Relaxed structures: R-3m PdCoO2(01-12) on F-43m GaSb(110)

3 cells of PdCoO2(01-12) on 2 of GaSb(110), with [01-1-1] along [001]; the film is strained by +2.2% and −0.4% in the plane and −0.7% along its normal. The learned potential PET-MAD placed the film on the substrate, for up to three pairs of terminations. DFT then relaxed up to 6 Å on each side of the interface, with the rest of the substrate held and the rest of the film rigid, and the same atoms of each slab alone.

The interface (15 Co, 22 Ga, 30 O, 15 Pd and 22 Sb atoms), relaxed in r2SCAN+rVV10:
104
Lattice="0 6.1097 0 -8.6404 0 0 0 0 48" pbc="T T F"
Sb -6.486 1.736 6.989
Sb -2.166 1.736 6.989
Ga -4.328 0.458 7.769
Ga -0.007 0.458 7.769
Ga -6.476 3.026 9.327
Ga -2.155 3.026 9.327
Sb -8.637 4.568 9.455
Sb -4.317 4.568 9.455
Ga -8.637 0.015 11.598
Ga -4.317 0.015 11.598
Sb -6.477 1.552 11.562
Sb -2.157 1.552 11.562
Ga -6.48 3.055 13.743
Ga -2.16 3.055 13.743
Sb -4.32 4.582 13.743
Sb 0 4.582 13.743
Ga -4.32 0 15.903
Ga 0 0 15.903
Sb -6.48 1.527 15.903
Sb -2.16 1.527 15.903
Ga -6.48 3.055 18.064
Ga -2.16 3.055 18.064
Sb -4.32 4.582 18.064
Sb 0 4.582 18.064
Ga -4.32 0 20.224
Ga 0 0 20.224
Sb -6.48 1.527 20.224
Sb -2.16 1.527 20.224
Ga -6.48 3.055 22.384
Ga -2.16 3.055 22.384
Sb -4.32 4.582 22.384
Sb 0 4.582 22.384
Ga -4.268 0.012 24.538
Ga -0.045 0.01 24.539
Sb -6.477 1.453 24.477
Sb -2.156 1.605 24.606
Ga -6.475 3.023 26.548
Sb -8.567 4.592 26.692
Sb -4.38 4.59 26.688
Ga -2.153 3.156 26.828
Sb -2.145 1.278 28.7
Ga -8.376 0.095 28.795
Ga -4.551 0.092 28.792
Sb -6.461 1.977 28.983
O -7.969 5.258 30.468
O -4.946 5.257 30.468
O -2.136 5.264 30.655
Co -6.457 4.111 31.022
Pd -7.922 1.116 31.233
Pd -4.991 1.115 31.233
Co -3.545 4.208 31.18
Co -0.727 4.208 31.181
Pd -2.136 1.102 31.274
O -7.905 3.079 31.682
O -5.008 3.079 31.682
O -2.136 3.069 31.718
O -6.456 4.725 32.912
O -3.58 4.712 32.974
O -0.692 4.712 32.975
Pd -6.456 0.519 33.512
Pd -3.581 0.525 33.524
Pd -0.691 0.525 33.523
Co -7.886 3.599 33.486
Co -5.026 3.598 33.486
Co -2.136 3.59 33.516
O -6.456 2.471 34.014
O -3.58 2.467 34.025
O -0.692 2.468 34.025
O -7.893 4.093 35.316
O -5.018 4.093 35.315
O -2.136 4.094 35.327
Co -6.456 2.964 35.837
Co -3.575 2.964 35.837
Co -0.695 2.964 35.837
Pd -7.896 6.019 35.837
Pd -5.016 6.019 35.837
Pd -2.136 6.019 35.837
O -7.894 1.84 36.351
O -5.014 1.84 36.351
O -2.134 1.84 36.351
O -6.455 3.447 37.658
O -3.575 3.447 37.658
O -0.695 3.447 37.658
Co -7.896 2.324 38.182
Co -5.016 2.324 38.182
Co -2.135 2.324 38.182
Pd -6.455 5.377 38.152
Pd -3.574 5.377 38.152
Pd -0.694 5.377 38.152
O -6.455 1.199 38.672
O -3.575 1.199 38.672
O -0.695 1.199 38.672
O -7.894 2.772 40.041
O -5.013 2.772 40.041
O -2.133 2.772 40.041
Pd -7.894 4.759 40.435
Pd -5.014 4.759 40.435
Pd -2.134 4.759 40.435
Co -6.455 1.563 40.472
Co -3.575 1.563 40.472
Co -0.694 1.563 40.472
O -7.896 0.531 40.998
O -5.016 0.531 40.998
O -2.135 0.531 40.998

The strained slab of R-3m PdCoO2(01-12) alone (15 Co, 30 O and 15 Pd atoms), relaxed in r2SCAN+rVV10:
60
Lattice="0 6.1097 0 -8.6404 0 0 0 0 24" pbc="T T F"
O -7.891 5.399 6.838
O -5.011 5.398 6.838
O -2.131 5.398 6.838
Pd -7.891 1.174 7.391
Pd -5.011 1.174 7.391
Pd -2.131 1.174 7.391
Co -6.451 4.359 7.364
Co -3.571 4.359 7.364
Co -0.691 4.359 7.364
O -7.891 3.154 7.814
O -5.011 3.154 7.814
O -2.131 3.154 7.814
O -6.451 4.731 9.166
O -3.571 4.731 9.166
O -0.691 4.731 9.166
Pd -6.451 0.546 9.681
Pd -3.571 0.546 9.681
Pd -0.691 0.546 9.681
Co -7.891 3.599 9.653
Co -5.011 3.599 9.653
Co -2.131 3.599 9.653
O -6.451 2.472 10.177
O -3.571 2.472 10.177
O -0.691 2.472 10.177
O -7.891 4.082 11.487
O -5.011 4.082 11.487
O -2.131 4.082 11.487
Co -6.451 2.955 12
Co -3.571 2.955 12
Co -0.691 2.955 12
Pd -7.891 6.01 12
Pd -5.011 6.01 12
Pd -2.131 6.01 12
O -7.89 1.831 12.514
O -5.01 1.831 12.514
O -2.13 1.831 12.514
O -6.45 3.439 13.821
O -3.57 3.439 13.821
O -0.69 3.439 13.821
Co -7.891 2.315 14.345
Co -5.011 2.315 14.345
Co -2.131 2.315 14.345
Pd -6.45 5.369 14.315
Pd -3.57 5.369 14.315
Pd -0.69 5.369 14.315
O -6.451 1.191 14.835
O -3.57 1.191 14.835
O -0.69 1.191 14.835
O -7.889 2.764 16.204
O -5.009 2.764 16.204
O -2.129 2.764 16.204
Co -6.45 1.555 16.635
Co -3.57 1.555 16.635
Co -0.69 1.555 16.635
Pd -7.889 4.75 16.598
Pd -5.009 4.75 16.598
Pd -2.129 4.75 16.598
O -7.891 0.523 17.161
O -5.011 0.523 17.161
O -2.131 0.523 17.161
